Relaxed structures from a DFT study of an adlayer of atomic Cl on Al/Ir-terminated IrAl(110)

They can include metastable forms and reference structures, such as a clean host or a free molecule. Learned potentials proposed many of the starting structures, and made any amorphous part.

A slab (Al32Cl9Ir32), relaxed in rev-vdW-DF2 with the first 32 atoms held:
73
Lattice="10.4141 0 0 -3.4714 9.8185 0 0 0 22.5" pbc="T T F"
Ir 0.868 1.227 6
Al 3.471 1.227 6
Ir 6.075 1.227 6
Al 8.678 1.227 6
Al 0 3.682 6
Ir 2.603 3.682 6
Al 5.207 3.682 6
Ir 7.81 3.682 6
Ir -0.868 6.136 6
Al 1.736 6.136 6
Ir 4.339 6.136 6
Al 6.943 6.136 6
Al -1.736 8.591 6
Ir 0.868 8.591 6
Al 3.471 8.591 6
Ir 6.075 8.591 6
Al 0 0 8.126
Ir 2.603 0 8.126
Al 5.207 0 8.126
Ir 7.81 0 8.126
Ir -0.868 2.455 8.126
Al 1.736 2.455 8.126
Ir 4.339 2.455 8.126
Al 6.943 2.455 8.126
Al -1.736 4.909 8.126
Ir 0.868 4.909 8.126
Al 3.471 4.909 8.126
Ir 6.075 4.909 8.126
Ir -2.603 7.364 8.126
Al 0 7.364 8.126
Ir 2.603 7.364 8.126
Al 5.207 7.364 8.126
Ir 0.864 1.224 10.227
Al 3.45 1.232 10.247
Al 8.677 1.226 10.25
Al -0.017 3.689 10.233
Al 5.195 3.7 10.247
Ir 7.806 3.672 10.206
Ir -0.879 6.145 10.188
Ir 4.341 6.141 10.227
Al 6.943 6.126 10.226
Al 1.724 6.15 10.233
Al -1.726 8.594 10.226
Ir 0.876 8.598 10.206
Al 3.472 8.593 10.25
Ir 6.067 8.597 10.227
Ir 6.032 1.258 10.274
Ir 2.595 3.688 10.251
Ir 2.505 0.051 12.231
Ir 9.42 2.572 12.244
Ir 0.866 4.911 12.222
Ir 5.994 4.985 12.231
Ir -2.47 7.269 12.186
Ir 2.452 7.444 12.243
Ir 4.253 2.515 12.292
Ir 4.377 9.791 12.269
Al 6.946 2.489 12.466
Al 1.704 9.803 12.467
Al 1.598 2.411 12.552
Al 3.466 5.053 12.552
Al 5.215 7.388 12.61
Al 6.923 9.802 12.61
Al 8.643 4.919 12.837
Al -0.021 7.394 12.829
Cl 5.493 1.639 14.218
Cl 2.956 3.432 14.316
Cl 6.934 7.983 14.339
Cl 0.058 1.838 14.388
Cl 3.492 6.695 14.389
Cl 7.004 4.594 14.51
Cl 0.026 5.499 14.545
Cl -0.259 9.044 14.507
Cl 4.389 9.782 14.667

A slab (Al32Cl9Ir32), relaxed in rev-vdW-DF2 with the first 32 atoms held:
73
Lattice="10.4141 0 0 -3.4714 9.8185 0 0 0 22.5" pbc="T T F"
Ir 0.868 1.227 6
Al 3.471 1.227 6
Ir 6.075 1.227 6
Al 8.678 1.227 6
Al 0 3.682 6
Ir 2.603 3.682 6
Al 5.207 3.682 6
Ir 7.81 3.682 6
Ir -0.868 6.136 6
Al 1.736 6.136 6
Ir 4.339 6.136 6
Al 6.943 6.136 6
Al -1.736 8.591 6
Ir 0.868 8.591 6
Al 3.471 8.591 6
Ir 6.075 8.591 6
Al 0 0 8.126
Ir 2.603 0 8.126
Al 5.207 0 8.126
Ir 7.81 0 8.126
Ir -0.868 2.455 8.126
Al 1.736 2.455 8.126
Ir 4.339 2.455 8.126
Al 6.943 2.455 8.126
Al -1.736 4.909 8.126
Ir 0.868 4.909 8.126
Al 3.471 4.909 8.126
Ir 6.075 4.909 8.126
Ir -2.603 7.364 8.126
Al 0 7.364 8.126
Ir 2.603 7.364 8.126
Al 5.207 7.364 8.126
Ir 0.869 1.212 10.237
Ir 6.066 1.222 10.244
Al 8.676 1.233 10.244
Al -0.005 3.688 10.245
Ir 2.585 3.68 10.186
Al 5.182 3.694 10.247
Ir 7.798 3.681 10.206
Ir -0.856 6.137 10.206
Al 1.761 6.125 10.247
Ir 4.357 6.138 10.186
Al 6.948 6.131 10.245
Al -1.733 8.585 10.244
Ir 0.876 8.596 10.245
Ir 6.074 8.606 10.237
Al 3.465 1.232 10.251
Al 3.477 8.587 10.251
Ir 4.179 2.572 12.231
Ir 9.401 2.575 12.22
Ir 0.967 4.847 12.241
Ir 5.976 4.971 12.241
Ir -2.458 7.244 12.22
Ir 2.763 7.246 12.231
Ir 7.818 0.008 12.27
Ir -0.876 9.81 12.27
Al 0 -0.001 12.544
Al 6.888 2.477 12.52
Al 0.054 7.34 12.521
Al 5.207 0 12.582
Al 1.689 2.43 12.558
Al 5.253 7.387 12.558
Al -1.736 4.909 12.895
Al 3.471 4.909 13.106
Cl 5.302 1.79 14.268
Cl 0.128 1.89 14.306
Cl 6.815 7.929 14.305
Cl 1.641 8.028 14.269
Cl 7 4.544 14.487
Cl -0.057 5.275 14.487
Cl 7.832 0.019 14.65
Cl -0.889 9.799 14.65
Cl 3.471 4.909 15.259

A slab (Al32Cl9Ir32), relaxed in rev-vdW-DF2 with the first 32 atoms held:
73
Lattice="10.4141 0 0 -3.4714 9.8185 0 0 0 22.5" pbc="T T F"
Ir 0.868 1.227 6
Al 3.471 1.227 6
Ir 6.075 1.227 6
Al 8.678 1.227 6
Al 0 3.682 6
Ir 2.603 3.682 6
Al 5.207 3.682 6
Ir 7.81 3.682 6
Ir -0.868 6.136 6
Al 1.736 6.136 6
Ir 4.339 6.136 6
Al 6.943 6.136 6
Al -1.736 8.591 6
Ir 0.868 8.591 6
Al 3.471 8.591 6
Ir 6.075 8.591 6
Al 0 0 8.126
Ir 2.603 0 8.126
Al 5.207 0 8.126
Ir 7.81 0 8.126
Ir -0.868 2.455 8.126
Al 1.736 2.455 8.126
Ir 4.339 2.455 8.126
Al 6.943 2.455 8.126
Al -1.736 4.909 8.126
Ir 0.868 4.909 8.126
Al 3.471 4.909 8.126
Ir 6.075 4.909 8.126
Ir -2.603 7.364 8.126
Al 0 7.364 8.126
Ir 2.603 7.364 8.126
Al 5.207 7.364 8.126
Ir 0.88 1.237 10.215
Ir 6.082 1.23 10.236
Al -0.01 3.661 10.244
Ir 2.627 3.668 10.23
Al 5.216 3.695 10.244
Ir 7.812 3.677 10.229
Ir -0.869 6.134 10.219
Al 1.727 6.135 10.226
Ir 4.326 6.134 10.226
Al 6.948 6.148 10.248
Ir 0.857 8.598 10.207
Al 3.473 8.582 10.231
Ir 6.084 8.581 10.184
Al 3.474 1.23 10.256
Al 8.708 1.211 10.252
Al -1.745 8.609 10.257
Ir 6.223 4.843 12.235
Ir 0.76 4.96 12.189
Ir 2.672 7.274 12.218
Ir 7.728 7.474 12.246
Ir 4.487 9.691 12.208
Ir -0.721 2.308 12.261
Ir 4.379 2.487 12.276
Ir -0.722 9.731 12.251
Al 7.019 2.421 12.526
Al 1.792 9.787 12.473
Al 1.781 2.409 12.587
Al 3.482 4.88 12.571
Al 5.219 7.308 12.596
Al -1.707 4.894 12.716
Al 0.005 7.33 12.732
Al 6.869 9.752 13.317
Cl 6.767 0.619 14.231
Cl 1.785 4.251 14.331
Cl 1.931 0.681 14.437
Cl 8.795 3.211 14.432
Cl 5.228 5.752 14.376
Cl -1.737 6.72 14.441
Cl 1.595 7.665 14.455
Cl 4.486 2.599 14.651
Cl 6.13 9.146 15.299

A slab (Al32Cl9Ir32), relaxed in rev-vdW-DF2 with the first 32 atoms held:
73
Lattice="10.4141 0 0 -3.4714 9.8185 0 0 0 22.5" pbc="T T F"
Ir 0.868 1.227 6
Al 3.471 1.227 6
Ir 6.075 1.227 6
Al 8.678 1.227 6
Al 0 3.682 6
Ir 2.603 3.682 6
Al 5.207 3.682 6
Ir 7.81 3.682 6
Ir -0.868 6.136 6
Al 1.736 6.136 6
Ir 4.339 6.136 6
Al 6.943 6.136 6
Al -1.736 8.591 6
Ir 0.868 8.591 6
Al 3.471 8.591 6
Ir 6.075 8.591 6
Al 0 0 8.126
Ir 2.603 0 8.126
Al 5.207 0 8.126
Ir 7.81 0 8.126
Ir -0.868 2.455 8.126
Al 1.736 2.455 8.126
Ir 4.339 2.455 8.126
Al 6.943 2.455 8.126
Al -1.736 4.909 8.126
Ir 0.868 4.909 8.126
Al 3.471 4.909 8.126
Ir 6.075 4.909 8.126
Ir -2.603 7.364 8.126
Al 0 7.364 8.126
Ir 2.603 7.364 8.126
Al 5.207 7.364 8.126
Ir 0.865 1.215 10.234
Al 3.469 1.224 10.239
Ir 6.08 1.231 10.247
Ir 2.597 3.677 10.185
Al 5.193 3.699 10.231
Ir 7.821 3.686 10.241
Ir -0.862 6.125 10.229
Al 1.75 6.126 10.239
Ir 4.341 6.15 10.195
Al 6.946 6.138 10.245
Al -1.732 8.578 10.243
Ir 0.876 8.576 10.195
Al 3.463 8.595 10.248
Al 8.672 1.241 10.257
Al 0.003 3.674 10.25
Ir 6.05 8.625 10.276
Ir 4.368 2.46 12.225
Ir 1.061 4.803 12.226
Ir 5.919 4.998 12.221
Ir 2.552 7.394 12.249
Ir -0.737 9.722 12.239
Ir 7.741 0.04 12.305
Ir 9.552 2.431 12.277
Ir -2.537 7.319 12.26
Al 0.093 0 12.54
Al 1.745 2.409 12.537
Al 6.962 2.562 12.523
Al 5.217 7.342 12.473
Al 1.691 9.773 12.524
Al -1.689 4.887 12.572
Al 0.021 7.298 12.583
Al 3.493 4.929 12.996
Cl 5.521 8.982 14.217
Cl 1.752 0.735 14.321
Cl 7.017 4.236 14.296
Cl 0.059 5.597 14.33
Cl 6.315 0.795 14.378
Cl 3.799 3.258 14.58
Cl 3.209 6.686 14.553
Cl 9.533 2.401 14.674
Cl -2.451 7.347 14.66

A slab (Al32Cl10Ir32), relaxed in rev-vdW-DF2 with the first 32 atoms held:
74
Lattice="10.4141 0 0 -3.4714 9.8185 0 0 0 22.5" pbc="T T F"
Ir 0.868 1.227 6
Al 3.471 1.227 6
Ir 6.075 1.227 6
Al 8.678 1.227 6
Al 0 3.682 6
Ir 2.603 3.682 6
Al 5.207 3.682 6
Ir 7.81 3.682 6
Ir -0.868 6.136 6
Al 1.736 6.136 6
Ir 4.339 6.136 6
Al 6.943 6.136 6
Al -1.736 8.591 6
Ir 0.868 8.591 6
Al 3.471 8.591 6
Ir 6.075 8.591 6
Al 0 0 8.126
Ir 2.603 0 8.126
Al 5.207 0 8.126
Ir 7.81 0 8.126
Ir -0.868 2.455 8.126
Al 1.736 2.455 8.126
Ir 4.339 2.455 8.126
Al 6.943 2.455 8.126
Al -1.736 4.909 8.126
Ir 0.868 4.909 8.126
Al 3.471 4.909 8.126
Ir 6.075 4.909 8.126
Ir -2.603 7.364 8.126
Al 0 7.364 8.126
Ir 2.603 7.364 8.126
Al 5.207 7.364 8.126
Ir 0.855 1.246 10.2
Ir 2.607 3.709 10.209
Al 5.202 3.672 10.242
Ir 7.817 3.677 10.187
Ir -0.87 6.143 10.177
Al 1.722 6.14 10.246
Ir 4.332 6.136 10.225
Al 6.951 6.123 10.231
Al -1.742 8.606 10.236
Ir 0.854 8.611 10.238
Ir 6.105 1.19 10.266
Al 8.691 1.233 10.259
Al 3.444 1.268 10.268
Al 0.015 3.675 10.256
Al 3.474 8.573 10.25
Ir 6.06 8.585 10.255
Ir 6.226 4.811 12.211
Ir 0.652 5.015 12.219
Ir 7.79 7.366 12.223
Ir 2.474 0.141 12.274
Ir -0.816 2.438 12.26
Ir 4.321 2.474 12.269
Ir 2.609 7.361 12.263
Ir 4.389 9.768 12.3
Al 6.977 2.469 12.449
Al 0.044 0.075 12.476
Al 3.361 4.862 12.471
Al 5.169 7.205 12.53
Al -0.014 7.406 12.476
Al 1.67 9.797 12.499
Al 8.642 4.928 12.992
Al 2.023 1.94 13.996
Cl 6.633 0.827 14.237
Cl 1.583 4.209 14.316
Cl 5.108 5.487 14.29
Cl 5.732 8.845 14.258
Cl 0.065 9.009 14.287
Cl 8.852 3.177 14.525
Cl -2.085 6.595 14.587
Cl 2.624 7.354 14.654
Cl 4.112 2.425 14.752
Cl 1.041 1.18 15.752

A slab (Al32Cl10Ir32), relaxed in rev-vdW-DF2 with the first 32 atoms held:
74
Lattice="10.4141 0 0 -3.4714 9.8185 0 0 0 22.5" pbc="T T F"
Ir 0.868 1.227 6
Al 3.471 1.227 6
Ir 6.075 1.227 6
Al 8.678 1.227 6
Al 0 3.682 6
Ir 2.603 3.682 6
Al 5.207 3.682 6
Ir 7.81 3.682 6
Ir -0.868 6.136 6
Al 1.736 6.136 6
Ir 4.339 6.136 6
Al 6.943 6.136 6
Al -1.736 8.591 6
Ir 0.868 8.591 6
Al 3.471 8.591 6
Ir 6.075 8.591 6
Al 0 0 8.126
Ir 2.603 0 8.126
Al 5.207 0 8.126
Ir 7.81 0 8.126
Ir -0.868 2.455 8.126
Al 1.736 2.455 8.126
Ir 4.339 2.455 8.126
Al 6.943 2.455 8.126
Al -1.736 4.909 8.126
Ir 0.868 4.909 8.126
Al 3.471 4.909 8.126
Ir 6.075 4.909 8.126
Ir -2.603 7.364 8.126
Al 0 7.364 8.126
Ir 2.603 7.364 8.126
Al 5.207 7.364 8.126
Ir 0.868 1.215 10.242
Ir 6.076 1.25 10.224
Al 8.669 1.238 10.244
Al 0.004 3.679 10.238
Ir 2.611 3.671 10.197
Al 5.194 3.696 10.236
Ir 7.83 3.702 10.21
Ir -0.879 6.126 10.226
Al 1.745 6.135 10.243
Al 6.937 6.145 10.237
Ir 4.329 6.151 10.207
Al -1.731 8.59 10.246
Ir 0.875 8.577 10.201
Al 3.492 1.2 10.253
Al 3.429 8.606 10.273
Ir 6.041 8.62 10.265
Ir 4.365 2.425 12.24
Ir 1.04 4.791 12.211
Ir 5.935 5.004 12.214
Ir 7.73 0.045 12.265
Ir 9.529 2.46 12.254
Ir -2.575 7.346 12.252
Ir 2.507 7.419 12.283
Ir -0.69 9.723 12.252
Al 6.972 2.592 12.384
Al 0.048 0.004 12.532
Al 1.73 2.4 12.523
Al -0.03 7.249 12.471
Al 5.178 7.356 12.485
Al -1.722 4.895 12.646
Al 3.485 4.888 12.87
Al 1.379 9.287 13.576
Cl 6.403 1.117 14.178
Cl 5.43 8.976 14.24
Cl 1.64 0.743 14.264
Cl 7.006 4.349 14.319
Cl 0.008 5.566 14.299
Cl 3.713 3.209 14.525
Cl 3.278 6.556 14.494
Cl 9.487 2.409 14.645
Cl -2.451 7.405 14.632
Cl 0.956 8.895 15.645

A slab (Al32Cl10Ir32), relaxed in rev-vdW-DF2 with the first 32 atoms held:
74
Lattice="10.4141 0 0 -3.4714 9.8185 0 0 0 22.5" pbc="T T F"
Ir 0.868 1.227 6
Al 3.471 1.227 6
Ir 6.075 1.227 6
Al 8.678 1.227 6
Al 0 3.682 6
Ir 2.603 3.682 6
Al 5.207 3.682 6
Ir 7.81 3.682 6
Ir -0.868 6.136 6
Al 1.736 6.136 6
Ir 4.339 6.136 6
Al 6.943 6.136 6
Al -1.736 8.591 6
Ir 0.868 8.591 6
Al 3.471 8.591 6
Ir 6.075 8.591 6
Al 0 0 8.126
Ir 2.603 0 8.126
Al 5.207 0 8.126
Ir 7.81 0 8.126
Ir -0.868 2.455 8.126
Al 1.736 2.455 8.126
Ir 4.339 2.455 8.126
Al 6.943 2.455 8.126
Al -1.736 4.909 8.126
Ir 0.868 4.909 8.126
Al 3.471 4.909 8.126
Ir 6.075 4.909 8.126
Ir -2.603 7.364 8.126
Al 0 7.364 8.126
Ir 2.603 7.364 8.126
Al 5.207 7.364 8.126
Ir 0.856 1.225 10.247
Al 3.465 1.226 10.239
Al 8.683 1.208 10.247
Al 0.006 3.683 10.239
Ir 2.615 3.685 10.247
Al 5.202 3.701 10.247
Ir -0.88 6.131 10.175
Ir 4.335 6.147 10.226
Al 6.935 6.131 10.247
Al 1.716 6.15 10.227
Al -1.717 8.578 10.227
Ir 0.88 8.597 10.175
Al 3.478 8.596 10.247
Ir 6.079 8.58 10.226
Ir 6.048 1.26 10.266
Ir 7.837 3.649 10.266
Ir 0.859 4.927 12.219
Ir -2.426 7.27 12.218
Ir 2.426 7.458 12.218
Ir -0.859 9.801 12.219
Ir -0.811 2.418 12.292
Ir 4.282 2.491 12.292
Ir 6.008 4.932 12.259
Ir 4.406 9.796 12.259
Al 1.736 2.455 12.477
Al 6.943 2.455 12.521
Al 8.661 4.924 12.477
Al 1.752 9.804 12.478
Al 3.452 5.053 12.551
Al 5.207 7.364 12.642
Al 6.961 9.675 12.551
Al 0 7.364 13.055
Cl 5.454 1.568 14.246
Cl 8.432 3.342 14.246
Cl 0.471 1.451 14.305
Cl 3 3.457 14.305
Cl 3.49 6.792 14.33
Cl 6.923 7.936 14.33
Cl 0.329 5.652 14.611
Cl -0.329 9.076 14.611
Cl 7.941 0.032 14.666
Cl 5.944 4.877 14.665

A slab (Al32Cl10Ir32), relaxed in rev-vdW-DF2 with the first 32 atoms held:
74
Lattice="10.4141 0 0 -3.4714 9.8185 0 0 0 22.5" pbc="T T F"
Ir 0.868 1.227 6
Al 3.471 1.227 6
Ir 6.075 1.227 6
Al 8.678 1.227 6
Al 0 3.682 6
Ir 2.603 3.682 6
Al 5.207 3.682 6
Ir 7.81 3.682 6
Ir -0.868 6.136 6
Al 1.736 6.136 6
Ir 4.339 6.136 6
Al 6.943 6.136 6
Al -1.736 8.591 6
Ir 0.868 8.591 6
Al 3.471 8.591 6
Ir 6.075 8.591 6
Al 0 0 8.126
Ir 2.603 0 8.126
Al 5.207 0 8.126
Ir 7.81 0 8.126
Ir -0.868 2.455 8.126
Al 1.736 2.455 8.126
Ir 4.339 2.455 8.126
Al 6.943 2.455 8.126
Al -1.736 4.909 8.126
Ir 0.868 4.909 8.126
Al 3.471 4.909 8.126
Ir 6.075 4.909 8.126
Ir -2.603 7.364 8.126
Al 0 7.364 8.126
Ir 2.603 7.364 8.126
Al 5.207 7.364 8.126
Ir 0.848 1.235 10.248
Al 3.476 1.222 10.208
Ir 6.095 1.213 10.213
Al 8.682 1.232 10.246
Ir 2.581 3.699 10.226
Al 5.196 3.692 10.213
Ir 7.825 3.665 10.248
Ir -0.844 6.12 10.226
Al 6.936 6.139 10.208
Ir 4.309 6.158 10.214
Al -1.722 8.584 10.213
Ir 0.898 8.571 10.213
Ir 6.055 8.604 10.212
Al 0.001 3.684 10.267
Al 1.731 6.13 10.277
Al 3.468 8.586 10.27
Ir 2.589 0.007 12.191
Ir 4.239 2.519 12.168
Ir 6.091 4.896 12.191
Ir -2.507 7.289 12.167
Ir 7.836 0.033 12.271
Ir 9.544 2.449 12.309
Ir 0.859 4.896 12.312
Ir 2.579 7.328 12.325
Al 5.247 0.006 12.489
Al 6.835 2.42 12.542
Al 5.2 7.401 12.493
Al 6.95 9.704 12.541
Al 1.764 2.425 12.562
Al 8.644 4.925 12.562
Al 3.559 4.951 12.803
Al 0.013 7.46 12.815
Cl 0.362 1.427 14.315
Cl 5.168 1.698 14.305
Cl 8.166 3.267 14.316
Cl 6.825 7.895 14.304
Cl 2.139 3.989 14.435
Cl -0.432 5.799 14.439
Cl 5.217 5.144 14.508
Cl -0.372 9.088 14.512
Cl 7.868 0.076 14.653
Cl 2.515 7.257 14.708

A slab (Al32Cl11Ir32), relaxed in rev-vdW-DF2 with the first 32 atoms held:
75
Lattice="10.4141 0 0 -3.4714 9.8185 0 0 0 22.5" pbc="T T F"
Ir 0.868 1.227 6
Al 3.471 1.227 6
Ir 6.075 1.227 6
Al 8.678 1.227 6
Al 0 3.682 6
Ir 2.603 3.682 6
Al 5.207 3.682 6
Ir 7.81 3.682 6
Ir -0.868 6.136 6
Al 1.736 6.136 6
Ir 4.339 6.136 6
Al 6.943 6.136 6
Al -1.736 8.591 6
Ir 0.868 8.591 6
Al 3.471 8.591 6
Ir 6.075 8.591 6
Al 0 0 8.126
Ir 2.603 0 8.126
Al 5.207 0 8.126
Ir 7.81 0 8.126
Ir -0.868 2.455 8.126
Al 1.736 2.455 8.126
Ir 4.339 2.455 8.126
Al 6.943 2.455 8.126
Al -1.736 4.909 8.126
Ir 0.868 4.909 8.126
Al 3.471 4.909 8.126
Ir 6.075 4.909 8.126
Ir -2.603 7.364 8.126
Al 0 7.364 8.126
Ir 2.603 7.364 8.126
Al 5.207 7.364 8.126
Ir 0.872 1.224 10.187
Al 3.468 1.239 10.236
Ir 6.088 1.207 10.241
Al 8.677 1.229 10.226
Al -0.001 3.682 10.226
Ir 2.57 3.714 10.246
Al 5.201 3.667 10.242
Ir 7.792 3.695 10.234
Ir -0.844 6.13 10.241
Al 6.955 6.147 10.241
Al 1.736 6.158 10.241
Al -1.748 8.591 10.236
Ir 0.855 8.6 10.219
Al 3.451 8.584 10.241
Ir 6.033 8.612 10.246
Ir 4.364 6.119 10.258
Ir 2.445 0.112 12.221
Ir 9.494 2.491 12.196
Ir 7.779 0.013 12.28
Ir 4.317 2.48 12.251
Ir 0.846 4.935 12.28
Ir 6.108 4.886 12.283
Ir 2.519 7.424 12.252
Ir 7.78 7.375 12.25
Al 6.91 2.451 12.516
Al -1.742 4.941 12.517
Al 3.462 4.952 12.494
Al 5.164 7.36 12.495
Al -0.001 0.045 12.574
Al 5.063 0.009 12.57
Al 1.691 2.439 12.584
Al -0.056 7.497 12.571
Cl 6.576 0.805 14.246
Cl 2.069 4.128 14.234
Cl 4.91 5.736 14.239
Cl -0.303 5.803 14.246
Cl 5.482 8.954 14.233
Cl 7.404 3.968 14.349
Cl -0.038 9.231 14.345
Cl -0.128 1.939 14.476
Cl 4.341 2.511 14.671
Cl 7.758 7.343 14.67
Cl 2.509 7.432 14.664

A slab (Al32Cl11Ir32), relaxed in rev-vdW-DF2 with the first 32 atoms held:
75
Lattice="10.4141 0 0 -3.4714 9.8185 0 0 0 22.5" pbc="T T F"
Ir 0.868 1.227 6
Al 3.471 1.227 6
Ir 6.075 1.227 6
Al 8.678 1.227 6
Al 0 3.682 6
Ir 2.603 3.682 6
Al 5.207 3.682 6
Ir 7.81 3.682 6
Ir -0.868 6.136 6
Al 1.736 6.136 6
Ir 4.339 6.136 6
Al 6.943 6.136 6
Al -1.736 8.591 6
Ir 0.868 8.591 6
Al 3.471 8.591 6
Ir 6.075 8.591 6
Al 0 0 8.126
Ir 2.603 0 8.126
Al 5.207 0 8.126
Ir 7.81 0 8.126
Ir -0.868 2.455 8.126
Al 1.736 2.455 8.126
Ir 4.339 2.455 8.126
Al 6.943 2.455 8.126
Al -1.736 4.909 8.126
Ir 0.868 4.909 8.126
Al 3.471 4.909 8.126
Ir 6.075 4.909 8.126
Ir -2.603 7.364 8.126
Al 0 7.364 8.126
Ir 2.603 7.364 8.126
Al 5.207 7.364 8.126
Ir 0.854 1.237 10.215
Al 3.477 1.238 10.217
Ir 6.106 1.211 10.245
Al 8.682 1.235 10.24
Al -0.006 3.676 10.241
Ir 2.57 3.698 10.246
Al 5.2 3.672 10.219
Ir 7.823 3.673 10.215
Ir -0.842 6.113 10.245
Al 6.95 6.146 10.219
Ir 4.313 6.155 10.237
Al -1.744 8.583 10.218
Ir 0.892 8.574 10.237
Ir 6.048 8.617 10.246
Al 1.738 6.14 10.258
Al 3.469 8.588 10.258
Ir 4.337 2.457 12.241
Ir 5.982 4.975 12.177
Ir 7.808 7.365 12.241
Ir -0.779 9.756 12.176
Ir 7.814 0.003 12.295
Ir 9.543 2.456 12.255
Ir 0.866 4.905 12.295
Ir 2.602 7.365 12.326
Al 0.097 0.036 12.539
Al 5.18 0.058 12.532
Al 1.734 2.351 12.539
Al 6.939 2.561 12.543
Al 3.498 4.852 12.543
Al 8.576 4.877 12.542
Al -0.064 7.37 12.534
Al 5.27 7.358 12.542
Cl 6.688 0.935 14.236
Cl 1.981 3.967 14.24
Cl -0.391 5.651 14.235
Cl 5.598 9.082 14.239
Cl 1.716 0.627 14.32
Cl 6.963 4.279 14.318
Cl 3.897 6.448 14.376
Cl 1.292 8.287 14.373
Cl 4.344 2.465 14.67
Cl 9.545 2.453 14.659
Cl 7.802 7.355 14.67

A slab (Al32Cl11Ir32), relaxed in rev-vdW-DF2 with the first 32 atoms held:
75
Lattice="10.4141 0 0 -3.4714 9.8185 0 0 0 22.5" pbc="T T F"
Ir 0.868 1.227 6
Al 3.471 1.227 6
Ir 6.075 1.227 6
Al 8.678 1.227 6
Al 0 3.682 6
Ir 2.603 3.682 6
Al 5.207 3.682 6
Ir 7.81 3.682 6
Ir -0.868 6.136 6
Al 1.736 6.136 6
Ir 4.339 6.136 6
Al 6.943 6.136 6
Al -1.736 8.591 6
Ir 0.868 8.591 6
Al 3.471 8.591 6
Ir 6.075 8.591 6
Al 0 0 8.126
Ir 2.603 0 8.126
Al 5.207 0 8.126
Ir 7.81 0 8.126
Ir -0.868 2.455 8.126
Al 1.736 2.455 8.126
Ir 4.339 2.455 8.126
Al 6.943 2.455 8.126
Al -1.736 4.909 8.126
Ir 0.868 4.909 8.126
Al 3.471 4.909 8.126
Ir 6.075 4.909 8.126
Ir -2.603 7.364 8.126
Al 0 7.364 8.126
Ir 2.603 7.364 8.126
Al 5.207 7.364 8.126
Ir 0.858 1.223 10.174
Al 8.683 1.231 10.235
Ir 2.613 3.686 10.173
Al 5.202 3.679 10.235
Ir -0.848 6.124 10.219
Al 6.967 6.149 10.237
Ir 0.848 8.604 10.219
Al 3.447 8.579 10.237
Ir 6.078 1.215 10.265
Al 3.445 1.252 10.254
Al 0.026 3.657 10.254
Ir 7.807 3.694 10.266
Al 1.725 6.13 10.256
Ir 4.367 6.128 10.256
Al -1.725 8.597 10.257
Ir 6.046 8.599 10.256
Ir -2.502 7.301 12.25
Ir 2.502 7.427 12.25
Ir 2.456 0.169 12.261
Ir -0.796 2.353 12.271
Ir 4.267 2.556 12.271
Ir 1.015 4.74 12.261
Ir 6.091 4.923 12.269
Ir 4.323 9.805 12.269
Al 6.942 2.454 12.447
Al 5.207 7.364 12.449
Al 5.045 0.004 12.516
Al -1.574 4.905 12.516
Al 3.435 4.957 12.473
Al -3.435 9.771 12.472
Al 0 7.363 12.768
Al 1.736 2.455 13.31
Cl 6.547 0.806 14.168
Cl 7.337 4.102 14.168
Cl 4.841 5.767 14.2
Cl 5.574 8.96 14.2
Cl 0.017 5.504 14.358
Cl -0.016 9.221 14.357
Cl 9.402 2.206 14.614
Cl 4.482 2.701 14.614
Cl -2.545 7.247 14.657
Cl 2.546 7.479 14.657
Cl 1.735 2.455 15.499

A slab (Al32Cl12Ir32), relaxed in rev-vdW-DF2 with the first 32 atoms held:
76
Lattice="10.4141 0 0 -3.4714 9.8185 0 0 0 22.5" pbc="T T F"
Ir 0.868 1.227 6
Al 3.471 1.227 6
Ir 6.075 1.227 6
Al 8.678 1.227 6
Al 0 3.682 6
Ir 2.603 3.682 6
Al 5.207 3.682 6
Ir 7.81 3.682 6
Ir -0.868 6.136 6
Al 1.736 6.136 6
Ir 4.339 6.136 6
Al 6.943 6.136 6
Al -1.736 8.591 6
Ir 0.868 8.591 6
Al 3.471 8.591 6
Ir 6.075 8.591 6
Al 0 0 8.126
Ir 2.603 0 8.126
Al 5.207 0 8.126
Ir 7.81 0 8.126
Ir -0.868 2.455 8.126
Al 1.736 2.455 8.126
Ir 4.339 2.455 8.126
Al 6.943 2.455 8.126
Al -1.736 4.909 8.126
Ir 0.868 4.909 8.126
Al 3.471 4.909 8.126
Ir 6.075 4.909 8.126
Ir -2.603 7.364 8.126
Al 0 7.364 8.126
Ir 2.603 7.364 8.126
Al 5.207 7.364 8.126
Ir 0.898 1.205 10.238
Al 3.479 1.241 10.235
Ir 6.106 1.205 10.238
Al 8.687 1.24 10.236
Al -0.009 3.67 10.235
Ir 2.572 3.704 10.238
Al 5.198 3.669 10.236
Ir 7.78 3.704 10.238
Ir -0.837 6.114 10.238
Al 1.744 6.149 10.236
Ir 4.37 6.114 10.239
Al 6.951 6.15 10.236
Al -1.745 8.578 10.235
Ir 0.836 8.614 10.238
Al 3.462 8.579 10.236
Ir 6.043 8.613 10.238
Ir -0.867 2.455 12.24
Ir 4.34 2.453 12.24
Ir -2.602 7.363 12.24
Ir 2.603 7.364 12.24
Ir 2.603 0 12.285
Ir 7.811 0 12.286
Ir 0.868 4.909 12.286
Ir 6.075 4.909 12.286
Al -0.001 0.001 12.495
Al 5.207 0 12.497
Al 1.736 2.454 12.495
Al 6.943 2.456 12.494
Al 3.469 4.909 12.495
Al 8.677 4.909 12.497
Al -0.001 7.364 12.494
Al 5.207 7.365 12.494
Cl 1.421 0.833 14.241
Cl 6.631 0.835 14.242
Cl 2.049 4.072 14.24
Cl 7.256 4.073 14.242
Cl -0.312 5.743 14.242
Cl 4.893 5.743 14.241
Cl 0.313 8.983 14.241
Cl 5.52 8.981 14.241
Cl -0.867 2.455 14.664
Cl 4.337 2.453 14.664
Cl -2.603 7.364 14.664
Cl 2.603 7.364 14.663
